Relaxed crystal structures

ScZn2Ge3 (P6/mmm), relaxed in r2SCAN:
{"group": "P6/mmm", "cell": {"a": 5.384, "c": 8.321}, "sites": [["Sc", "2e", 0, 0, 0.3223], ["Zn", "1a", 0, 0, 0], ["Zn", "3g", 0.5, 0, 0.5], ["Ge", "6i", 0.5, 0, 0.161]]}

ScZn2Ge3 (R-3m), relaxed in r2SCAN:
{"group": "R-3m", "cell": {"a": 4.1, "c": 48.84}, "sites": [["Sc", "6c", 0, 0, 0.0647], ["Zn", "6c", 0, 0, 0.3535], ["Zn", "6c", 0, 0, 0.2257], ["Ge", "6c", 0, 0, 0.2996], ["Ge", "6c", 0, 0, 0.429], ["Ge", "6c", 0, 0, 0.1747]]}

ScZn2Ge3 (I4/mmm), relaxed in r2SCAN:
{"group": "I4/mmm", "cell": {"a": 3.911, "c": 29.258}, "sites": [["Sc", "4e", 0, 0, 0.176], ["Zn", "8g", 0, 0.5, 0.0929], ["Ge", "4d", 0, 0.5, 0.25], ["Ge", "4e", 0, 0, 0.0411], ["Ge", "4e", 0, 0, 0.3461]]}

ScZn2Ge3 (P3m1), relaxed in r2SCAN:
{"group": "P3m1", "cell": {"a": 4.083, "c": 102.759}, "sites": [["Sc", "1a", 0, 0, 0], ["Sc", "1a", 0, 0, 0.0353], ["Sc", "1a", 0, 0, 0.0708], ["Sc", "1a", 0, 0, 0.1064], ["Sc", "1a", 0, 0, 0.1419], ["Sc", "1a", 0, 0, 0.1775], ["Sc", "1a", 0, 0, 0.2131], ["Sc", "1a", 0, 0, 0.2487], ["Sc", "1a", 0, 0, 0.2843], ["Sc", "1a", 0, 0, 0.3199], ["Sc", "1a", 0, 0, 0.3555], ["Sc", "1a", 0, 0, 0.3912], ["Sc", "1a", 0, 0, 0.427], ["Ge", "1b", "1/3", "2/3", 0.0152], ["Ge", "1b", "1/3", "2/3", 0.0549], ["Ge", "1c", "2/3", "1/3", 0.0865], ["Ge", "1c", "2/3", "1/3", 0.1261], ["Ge", "1b", "1/3", "2/3", 0.1577], ["Ge", "1b", "1/3", "2/3", 0.1973], ["Ge", "1c", "2/3", "1/3", 0.2289], ["Ge", "1c", "2/3", "1/3", 0.2685], ["Ge", "1b", "1/3", "2/3", 0.3001], ["Ge", "1b", "1/3", "2/3", 0.3397], ["Ge", "1c", "2/3", "1/3", 0.3712], ["Ge", "1c", "2/3", "1/3", 0.4107], ["Ge", "1b", "1/3", "2/3", 0.4413], ["Zn", "1c", "2/3", "1/3", 0.0216], ["Zn", "1c", "2/3", "1/3", 0.049], ["Zn", "1b", "1/3", "2/3", 0.0926], ["Zn", "1b", "1/3", "2/3", 0.1201], ["Zn", "1c", "2/3", "1/3", 0.1637], ["Zn", "1c", "2/3", "1/3", 0.1913], ["Zn", "1b", "1/3", "2/3", 0.2349], ["Zn", "1b", "1/3", "2/3", 0.2625], ["Zn", "1c", "2/3", "1/3", 0.3061], ["Zn", "1c", "2/3", "1/3", 0.3337], ["Zn", "1b", "1/3", "2/3", 0.3773], ["Zn", "1b", "1/3", "2/3", 0.4051], ["Zn", "1c", "2/3", "1/3", 0.4492], ["Zn", "1a", 0, 0, 0.4625], ["Zn", "1b", "1/3", "2/3", 0.4724], ["Zn", "1c", "2/3", "1/3", 0.4795], ["Zn", "1a", 0, 0, 0.4905], ["Zn", "1b", "1/3", "2/3", 0.5011], ["Zn", "1c", "2/3", "1/3", 0.5099], ["Zn", "1a", 0, 0, 0.5188], ["Zn", "1b", "1/3", "2/3", 0.5295], ["Zn", "1c", "2/3", "1/3", 0.5392], ["Zn", "1a", 0, 0, 0.5481], ["Zn", "1b", "1/3", "2/3", 0.5575], ["Zn", "1c", "2/3", "1/3", 0.567], ["Zn", "1a", 0, 0, 0.5756], ["Ge", "1c", "2/3", "1/3", 0.5923], ["Ge", "1b", "1/3", "2/3", 0.6013], ["Ge", "1b", "1/3", "2/3", 0.6255], ["Ge", "1a", 0, 0, 0.6332], ["Ge", "1a", 0, 0, 0.6572], ["Ge", "1c", "2/3", "1/3", 0.665], ["Ge", "1c", "2/3", "1/3", 0.6889], ["Ge", "1b", "1/3", "2/3", 0.6967], ["Ge", "1b", "1/3", "2/3", 0.7206], ["Ge", "1a", 0, 0, 0.7284], ["Ge", "1a", 0, 0, 0.7526], ["Ge", "1b", "1/3", "2/3", 0.7603], ["Ge", "1b", "1/3", "2/3", 0.7842], ["Ge", "1c", "2/3", "1/3", 0.792], ["Ge", "1c", "2/3", "1/3", 0.8159], ["Ge", "1a", 0, 0, 0.8236], ["Ge", "1a", 0, 0, 0.8476], ["Ge", "1b", "1/3", "2/3", 0.8553], ["Ge", "1b", "1/3", "2/3", 0.8793], ["Ge", "1c", "2/3", "1/3", 0.887], ["Ge", "1c", "2/3", "1/3", 0.911], ["Ge", "1a", 0, 0, 0.9186], ["Ge", "1a", 0, 0, 0.9427], ["Ge", "1b", "1/3", "2/3", 0.9501], ["Ge", "1b", "1/3", "2/3", 0.9742], ["Ge", "1c", "2/3", "1/3", 0.9831]]}

Sc2ZnGe3 (Amm2), no spin, relaxed in r2SCAN:
{"group": "Amm2", "cell": {"a": 3.804, "b": 3.935, "c": 14.466}, "sites": [["Sc", "2a", 0, 0, 0.102], ["Sc", "2b", 0.5, 0, 0.9113], ["Ge", "2a", 0, 0, 0.4396], ["Ge", "2b", 0.5, 0, 0.5685], ["Zn", "2a", 0, 0, 0.7521], ["Ge", "2b", 0.5, 0, 0.2612]]}

ScZn2Ge3 (Pmm2), relaxed in r2SCAN:
{"group": "Pmm2", "cell": {"a": 3.886, "b": 3.836, "c": 85.82}, "sites": [["Sc", "1b", 0, 0.5, 0.0093], ["Sc", "1c", 0.5, 0, 0.0604], ["Sc", "1d", 0.5, 0.5, 0.0963], ["Sc", "1a", 0, 0, 0.1477], ["Sc", "1b", 0, 0.5, 0.1833], ["Sc", "1c", 0.5, 0, 0.2348], ["Sc", "1d", 0.5, 0.5, 0.2704], ["Sc", "1a", 0, 0, 0.3218], ["Sc", "1b", 0, 0.5, 0.3575], ["Sc", "1c", 0.5, 0, 0.4089], ["Sc", "1d", 0.5, 0.5, 0.4446], ["Sc", "1a", 0, 0, 0.4958], ["Ge", "1c", 0.5, 0, -0.0021], ["Ge", "1a", 0, 0, 0.0353], ["Ge", "1d", 0.5, 0.5, 0.0341], ["Ge", "1b", 0, 0.5, 0.0687], ["Ge", "1a", 0, 0, 0.0882], ["Ge", "1b", 0, 0.5, 0.1218], ["Ge", "1c", 0.5, 0, 0.1222], ["Ge", "1d", 0.5, 0.5, 0.1557], ["Ge", "1c", 0.5, 0, 0.1753], ["Ge", "1a", 0, 0, 0.2093], ["Ge", "1d", 0.5, 0.5, 0.2088], ["Ge", "1b", 0, 0.5, 0.2428], ["Ge", "1a", 0, 0, 0.2624], ["Ge", "1b", 0, 0.5, 0.2959], ["Ge", "1c", 0.5, 0, 0.2963], ["Ge", "1d", 0.5, 0.5, 0.3298], ["Ge", "1c", 0.5, 0, 0.3494], ["Ge", "1a", 0, 0, 0.3834], ["Ge", "1d", 0.5, 0.5, 0.383], ["Ge", "1b", 0, 0.5, 0.4168], ["Ge", "1a", 0, 0, 0.4364], ["Ge", "1b", 0, 0.5, 0.47], ["Ge", "1c", 0.5, 0, 0.4703], ["Ge", "1d", 0.5, 0.5, 0.5024], ["Zn", "1b", 0, 0.5, 0.5236], ["Zn", "1c", 0.5, 0, 0.5237], ["Zn", "1a", 0, 0, 0.5455], ["Zn", "1d", 0.5, 0.5, 0.5459], ["Zn", "1b", 0, 0.5, 0.5678], ["Zn", "1c", 0.5, 0, 0.5679], ["Zn", "1a", 0, 0, 0.5902], ["Zn", "1d", 0.5, 0.5, 0.5901], ["Zn", "1b", 0, 0.5, 0.6127], ["Zn", "1c", 0.5, 0, 0.6126], ["Zn", "1a", 0, 0, 0.6352], ["Zn", "1d", 0.5, 0.5, 0.6352], ["Zn", "1b", 0, 0.5, 0.6576], ["Zn", "1c", 0.5, 0, 0.6577], ["Zn", "1a", 0, 0, 0.68], ["Zn", "1d", 0.5, 0.5, 0.6801], ["Zn", "1b", 0, 0.5, 0.7023], ["Zn", "1c", 0.5, 0, 0.7025], ["Zn", "1a", 0, 0, 0.7249], ["Zn", "1d", 0.5, 0.5, 0.7246], ["Zn", "1b", 0, 0.5, 0.7477], ["Zn", "1c", 0.5, 0, 0.7465], ["Zn", "1a", 0, 0, 0.7681], ["Zn", "1d", 0.5, 0.5, 0.771], ["Ge", "1c", 0.5, 0, 0.7907], ["Ge", "1a", 0, 0, 0.8087], ["Ge", "1b", 0, 0.5, 0.826], ["Ge", "1d", 0.5, 0.5, 0.8429], ["Ge", "1c", 0.5, 0, 0.86], ["Ge", "1a", 0, 0, 0.8769], ["Ge", "1b", 0, 0.5, 0.894], ["Ge", "1d", 0.5, 0.5, 0.9109], ["Ge", "1c", 0.5, 0, 0.928], ["Ge", "1a", 0, 0, 0.9449], ["Ge", "1b", 0, 0.5, 0.962], ["Ge", "1d", 0.5, 0.5, 0.9794]]}

ScZnGe2 (P4/nmm), no spin, relaxed in r2SCAN:
{"group": "P4/nmm", "origin": 1, "cell": {"a": 3.858, "c": 9.257}, "sites": [["Ge", "2a", 0, 0, 0], ["Zn", "2b", 0, 0, 0.5], ["Sc", "2c", 0, 0.5, 0.2372], ["Ge", "2c", 0, 0.5, 0.6901]]}

ScZn2Ge3 (P3m1), relaxed in r2SCAN:
{"group": "P3m1", "cell": {"a": 4.103, "c": 94.377}, "sites": [["Sc", "1a", 0, 0, 0], ["Sc", "1a", 0, 0, 0.0393], ["Sc", "1a", 0, 0, 0.078], ["Sc", "1a", 0, 0, 0.1166], ["Sc", "1a", 0, 0, 0.155], ["Sc", "1a", 0, 0, 0.1933], ["Sc", "1a", 0, 0, 0.2319], ["Sc", "1c", "2/3", "1/3", 0.3657], ["Sc", "1c", "2/3", "1/3", 0.4042], ["Sc", "1c", "2/3", "1/3", 0.4426], ["Sc", "1c", "2/3", "1/3", 0.4812], ["Sc", "1c", "2/3", "1/3", 0.5205], ["Zn", "1b", "1/3", "2/3", 0.9858], ["Zn", "1b", "1/3", "2/3", 0.0154], ["Zn", "1c", "2/3", "1/3", 0.063], ["Zn", "1c", "2/3", "1/3", 0.0929], ["Zn", "1b", "1/3", "2/3", 0.1402], ["Zn", "1b", "1/3", "2/3", 0.17], ["Zn", "1c", "2/3", "1/3", 0.2164], ["Zn", "1c", "2/3", "1/3", 0.2474], ["Zn", "1b", "1/3", "2/3", 0.2525], ["Zn", "1a", 0, 0, 0.2634], ["Zn", "1c", "2/3", "1/3", 0.2756], ["Zn", "1b", "1/3", "2/3", 0.2838], ["Zn", "1a", 0, 0, 0.2934], ["Zn", "1c", "2/3", "1/3", 0.3042], ["Zn", "1b", "1/3", "2/3", 0.3138], ["Zn", "1a", 0, 0, 0.322], ["Zn", "1c", "2/3", "1/3", 0.3341], ["Zn", "1b", "1/3", "2/3", 0.3451], ["Zn", "1a", 0, 0, 0.3502], ["Zn", "1a", 0, 0, 0.3812], ["Zn", "1b", "1/3", "2/3", 0.4276], ["Zn", "1b", "1/3", "2/3", 0.4576], ["Zn", "1a", 0, 0, 0.505], ["Zn", "1a", 0, 0, 0.5346], ["Ge", "1c", "2/3", "1/3", 0.9804], ["Ge", "1c", "2/3", "1/3", 0.0224], ["Ge", "1b", "1/3", "2/3", 0.0565], ["Ge", "1b", "1/3", "2/3", 0.0995], ["Ge", "1c", "2/3", "1/3", 0.1337], ["Ge", "1c", "2/3", "1/3", 0.1766], ["Ge", "1b", "1/3", "2/3", 0.2112], ["Ge", "1b", "1/3", "2/3", 0.3864], ["Ge", "1a", 0, 0, 0.421], ["Ge", "1a", 0, 0, 0.4639], ["Ge", "1b", "1/3", "2/3", 0.4981], ["Ge", "1b", "1/3", "2/3", 0.5401], ["Ge", "1b", "1/3", "2/3", 0.5662], ["Ge", "1c", "2/3", "1/3", 0.5746], ["Ge", "1c", "2/3", "1/3", 0.6007], ["Ge", "1a", 0, 0, 0.6091], ["Ge", "1a", 0, 0, 0.6352], ["Ge", "1b", "1/3", "2/3", 0.6436], ["Ge", "1b", "1/3", "2/3", 0.6697], ["Ge", "1c", "2/3", "1/3", 0.6781], ["Ge", "1c", "2/3", "1/3", 0.7042], ["Ge", "1a", 0, 0, 0.7126], ["Ge", "1a", 0, 0, 0.7389], ["Ge", "1c", "2/3", "1/3", 0.7474], ["Ge", "1c", "2/3", "1/3", 0.7734], ["Ge", "1b", "1/3", "2/3", 0.7818], ["Ge", "1b", "1/3", "2/3", 0.8079], ["Ge", "1a", 0, 0, 0.8163], ["Ge", "1a", 0, 0, 0.8424], ["Ge", "1c", "2/3", "1/3", 0.8507], ["Ge", "1c", "2/3", "1/3", 0.8768], ["Ge", "1b", "1/3", "2/3", 0.8852], ["Ge", "1b", "1/3", "2/3", 0.9113], ["Ge", "1a", 0, 0, 0.9197], ["Ge", "1a", 0, 0, 0.9458], ["Ge", "1c", "2/3", "1/3", 0.9543]]}

ScZn2Ge3 (R-3m), relaxed in r2SCAN:
{"group": "R-3m", "cell": {"a": 4.179, "c": 46.731}, "sites": [["Sc", "6c", 0, 0, 0.2675], ["Zn", "6c", 0, 0, 0.3691], ["Zn", "6c", 0, 0, 0.4296], ["Ge", "6c", 0, 0, 0.0267], ["Ge", "6c", 0, 0, 0.1051], ["Ge", "6c", 0, 0, 0.1581]]}

ScZn2Ge2 (P63/mmc), no spin, relaxed in r2SCAN:
{"group": "P6_3/mmc", "cell": {"a": 4.216, "c": 12.259}, "sites": [["Sc", "2c", "1/3", "2/3", 0.25], ["Zn", "4f", "2/3", "1/3", 0.1348], ["Ge", "4e", 0, 0, 0.1023]]}

ScZn2Ge3 (R-3m), relaxed in r2SCAN:
{"group": "R-3m", "cell": {"a": 4.099, "c": 192.318}, "sites": [["Sc", "6c", 0, 0, 0.0233], ["Sc", "6c", 0, 0, 0.056], ["Sc", "6c", 0, 0, 0.0756], ["Sc", "6c", 0, 0, 0.1079], ["Zn", "6c", 0, 0, 0.2367], ["Zn", "6c", 0, 0, 0.2693], ["Zn", "6c", 0, 0, 0.2986], ["Zn", "6c", 0, 0, 0.3305], ["Zn", "6c", 0, 0, 0.344], ["Zn", "6c", 0, 0, 0.3782], ["Zn", "6c", 0, 0, 0.4202], ["Zn", "6c", 0, 0, 0.4488], ["Ge", "6c", 0, 0, 0.1518], ["Ge", "6c", 0, 0, 0.1646], ["Ge", "6c", 0, 0, 0.2027], ["Ge", "6c", 0, 0, 0.2155], ["Ge", "6c", 0, 0, 0.2501], ["Ge", "6c", 0, 0, 0.2843], ["Ge", "6c", 0, 0, 0.3178], ["Ge", "6c", 0, 0, 0.3649], ["Ge", "6c", 0, 0, 0.4], ["Ge", "6c", 0, 0, 0.4341], ["Ge", "6c", 0, 0, 0.4682], ["Ge", "6c", 0, 0, 0.481]]}

ScZn2Ge2 (P-3m1), no spin, relaxed in r2SCAN:
{"group": "P-3m1", "cell": {"a": 4.08, "c": 6.438}, "sites": [["Sc", "1a", 0, 0, 0], ["Zn", "2d", "1/3", "2/3", 0.6405], ["Ge", "2d", "1/3", "2/3", 0.2367]]}

Sc2Zn3Ge3 (P63mc), no spin, relaxed in r2SCAN:
{"group": "P6_3mc", "cell": {"a": 4.126, "c": 19.778}, "sites": [["Sc", "2a", 0, 0, 0], ["Sc", "2a", 0, 0, 0.1884], ["Zn", "2b", "1/3", "2/3", 0.0804], ["Zn", "2b", "1/3", "2/3", 0.7953], ["Zn", "2b", "1/3", "2/3", 0.3934], ["Ge", "2b", "1/3", "2/3", 0.6011], ["Ge", "2b", "1/3", "2/3", 0.2625], ["Ge", "2b", "1/3", "2/3", 0.9318]]}
